Relaxed structures: R-3m RbHoSe2(0001) on Pnma Cd2GeAs4(100)

6 cells of RbHoSe2(0001) on 1 of Cd2GeAs4(100), with [1-100] along [010]; the film is strained by +2.5% and +1.6% in the plane and −2.1% along its normal. The learned potential PET-MAD placed the film on the substrate, for up to three pairs of terminations. DFT then relaxed up to 6 Å on each side of the interface, with the rest of the substrate held and the rest of the film rigid, and the same atoms of each slab alone.

The interface (56 As, 28 Cd, 14 Ge, 18 Ho, 18 Rb and 36 Se atoms), relaxed in r2SCAN+rVV10:
170
Lattice="7.4164 0 0 0 12.7301 0 0 0 64" pbc="T T F"
As 1.854 12.379 7.503
Ge 5.564 5.443 7.675
As 1.857 5.374 7.789
As 3.788 8.623 8.112
As 7.34 8.62 8.109
Cd 0.331 1.641 8.403
Cd 3.379 1.635 8.409
As 3.714 4.215 8.869
As 7.415 4.215 8.868
Ge 1.857 7.505 9.076
Cd 0.101 11.1 9.144
Cd 3.604 11.102 9.146
As 5.566 0.368 9.281
As 5.563 7.472 9.297
As 1.854 0.993 11.362
Cd 0.178 4.727 11.45
Cd 3.529 4.726 11.451
As 1.855 6.883 11.464
Ge 5.564 1.029 11.585
As 3.794 10.509 11.815
As 7.333 10.507 11.816
As 0.098 2.228 12.477
As 3.61 2.228 12.477
Ge 1.854 11.678 12.728
As 5.562 5.852 12.827
Cd 3.898 8.021 12.818
Cd 7.226 8.021 12.818
As 5.562 11.749 12.98
As 1.854 5.384 14.938
Cd 0.19 1.656 15.101
Cd 3.518 1.656 15.101
As 1.854 12.217 15.092
Ge 5.562 5.313 15.191
As 3.806 8.593 15.442
As 7.318 8.593 15.442
As 0.098 4.137 16.092
As 3.61 4.137 16.092
Ge 1.854 7.417 16.343
As 5.562 0.513 16.442
Cd 3.898 11.075 16.433
Cd 7.226 11.075 16.433
As 5.562 7.346 16.595
As 1.854 0.981 18.554
Cd 0.19 4.71 18.716
Cd 3.518 4.71 18.716
As 1.854 6.878 18.707
Ge 5.562 1.052 18.806
As 3.806 10.502 19.057
As 7.318 10.502 19.057
As 0.098 2.228 19.707
As 3.61 2.228 19.707
Cd 3.898 8.021 20.048
Cd 7.226 8.021 20.048
Ge 1.854 11.678 19.958
As 5.562 5.852 20.057
As 5.562 11.749 20.21
As 1.854 5.384 22.169
Cd 0.19 1.656 22.331
Cd 3.518 1.656 22.331
As 1.854 12.217 22.322
Ge 5.562 5.313 22.421
As 3.806 8.593 22.672
As 7.318 8.593 22.672
As 0.098 4.137 23.322
As 3.61 4.137 23.322
Ge 1.854 7.417 23.573
As 5.562 0.513 23.672
Cd 3.898 11.075 23.663
Cd 7.226 11.075 23.663
As 5.562 7.346 23.826
As 1.854 0.981 25.784
Cd 0.19 4.71 25.946
Cd 3.518 4.71 25.946
As 1.854 6.878 25.937
Ge 5.562 1.052 26.036
As 3.806 10.502 26.287
As 7.318 10.502 26.287
As 3.61 2.219 26.939
As 0.103 2.219 26.953
Ge 1.851 11.699 27.194
As 5.573 5.81 27.341
Cd 3.932 7.989 27.268
Cd 7.211 8.001 27.304
As 5.56 11.727 27.397
As 1.873 5.267 29.538
As 1.869 12.36 29.511
Cd 3.887 1.618 29.567
Cd 7.337 1.682 29.629
Ge 5.597 5.246 29.733
As 7.407 8.526 29.926
As 3.749 8.563 29.869
Cd 4.176 11.159 30.104
Cd 7.137 11.082 30.423
As 3.656 4.062 30.644
As 0.117 4.125 30.742
As 5.551 7.389 31.027
Ge 1.879 7.389 31.06
As 5.622 0.354 31.275
Rb 3.38 1.548 33.636
Rb 3.582 9.871 33.626
Rb 3.534 5.682 33.722
Se 1.032 1.441 35.938
Se 4.732 3.553 35.928
Se 1.039 5.672 35.929
Se 4.745 7.803 35.921
Se 1.053 9.918 35.874
Se 4.725 12.053 35.873
Ho 6.015 9.934 37.339
Ho 5.994 1.425 37.354
Ho 2.258 3.553 37.411
Ho 6.006 5.676 37.373
Ho 2.26 7.809 37.388
Ho 2.263 12.035 37.371
Se 3.528 1.422 38.914
Se 7.209 3.552 38.919
Se 3.526 5.683 38.917
Se 7.218 7.811 38.906
Se 3.535 9.925 38.901
Se 7.217 12.036 38.902
Rb 1.055 1.433 41.269
Rb 4.763 3.555 41.269
Rb 1.055 5.677 41.269
Rb 4.763 7.798 41.269
Rb 1.055 9.92 41.269
Rb 4.763 12.042 41.269
Se 5.999 1.433 43.616
Se 2.291 3.555 43.616
Se 5.999 5.677 43.616
Se 2.291 7.798 43.616
Se 5.999 9.92 43.616
Se 2.291 12.042 43.616
Ho 3.527 1.433 45.135
Ho 7.235 3.555 45.135
Ho 3.527 5.677 45.135
Ho 7.235 7.798 45.135
Ho 3.527 9.92 45.135
Ho 7.235 12.042 45.135
Se 1.055 1.433 46.654
Se 4.763 3.555 46.654
Se 1.055 5.677 46.654
Se 4.763 7.798 46.654
Se 1.055 9.92 46.654
Se 4.763 12.042 46.654
Rb 5.999 1.433 49
Rb 2.291 3.555 49
Rb 5.999 5.677 49
Rb 2.291 7.798 49
Rb 5.999 9.92 49
Rb 2.291 12.042 49
Se 3.527 1.433 51.347
Se 7.235 3.555 51.347
Se 3.527 5.677 51.347
Se 7.235 7.798 51.347
Se 3.527 9.92 51.347
Se 7.235 12.042 51.347
Ho 1.034 1.429 52.905
Ho 4.79 3.553 52.883
Ho 1.034 5.672 52.905
Ho 4.79 7.796 52.883
Ho 1.034 9.916 52.905
Ho 4.79 12.039 52.883
Se 6.015 1.431 54.419
Se 2.297 3.552 54.429
Se 6.015 5.675 54.419
Se 2.297 7.795 54.429
Se 6.015 9.918 54.419
Se 2.297 12.039 54.429
Rb 3.56 1.427 56.516
Rb 3.56 5.671 56.516
Rb 3.56 9.914 56.516

The strained slab of R-3m RbHoSe2(0001) alone (18 Ho, 18 Rb and 36 Se atoms), relaxed in r2SCAN+rVV10:
72
Lattice="7.4164 0 0 0 12.7301 0 0 0 35.84" pbc="T T F"
Rb 3.481 1.414 6.619
Rb 3.48 5.662 6.619
Rb 3.479 9.905 6.62
Se 4.749 3.538 8.642
Se 4.749 7.782 8.643
Se 4.75 12.025 8.644
Se 1.026 1.416 8.654
Se 1.026 5.66 8.654
Se 1.026 9.904 8.655
Ho 6.013 1.417 10.151
Ho 2.247 3.538 10.177
Ho 6.012 5.66 10.151
Ho 2.247 7.781 10.178
Ho 6.013 9.903 10.152
Ho 2.248 12.025 10.179
Se 3.528 1.417 11.673
Se 7.21 3.538 11.682
Se 3.528 5.66 11.673
Se 7.21 7.781 11.683
Se 3.528 9.903 11.674
Se 7.211 12.025 11.683
Rb 1.052 1.415 14.06
Rb 4.761 3.537 14.06
Rb 1.052 5.658 14.06
Rb 4.761 7.78 14.06
Rb 1.052 9.902 14.06
Rb 4.761 12.024 14.06
Se 5.997 1.415 16.406
Se 2.288 3.537 16.406
Se 5.997 5.658 16.406
Se 2.288 7.78 16.406
Se 5.997 9.902 16.406
Se 2.288 12.024 16.406
Ho 3.525 1.415 17.925
Ho 7.233 3.537 17.925
Ho 3.525 5.658 17.925
Ho 7.233 7.78 17.925
Ho 3.525 9.902 17.925
Ho 7.233 12.024 17.925
Se 1.052 1.415 19.444
Se 4.761 3.537 19.444
Se 1.052 5.658 19.444
Se 4.761 7.78 19.444
Se 1.052 9.902 19.444
Se 4.761 12.024 19.444
Rb 5.997 1.415 21.791
Rb 2.288 3.537 21.791
Rb 5.997 5.658 21.791
Rb 2.288 7.78 21.791
Rb 5.997 9.902 21.791
Rb 2.288 12.024 21.791
Se 3.525 1.415 24.137
Se 7.233 3.537 24.137
Se 3.525 5.658 24.137
Se 7.233 7.78 24.137
Se 3.525 9.902 24.137
Se 7.233 12.024 24.137
Ho 1.032 1.411 25.696
Ho 4.787 3.534 25.673
Ho 1.032 5.654 25.696
Ho 4.787 7.778 25.673
Ho 1.032 9.898 25.696
Ho 4.787 12.021 25.673
Se 6.013 1.413 27.21
Se 2.295 3.534 27.219
Se 6.013 5.657 27.21
Se 2.295 7.777 27.219
Se 6.013 9.9 27.21
Se 2.295 12.021 27.219
Rb 3.558 1.409 29.307
Rb 3.558 5.653 29.307
Rb 3.558 9.896 29.307
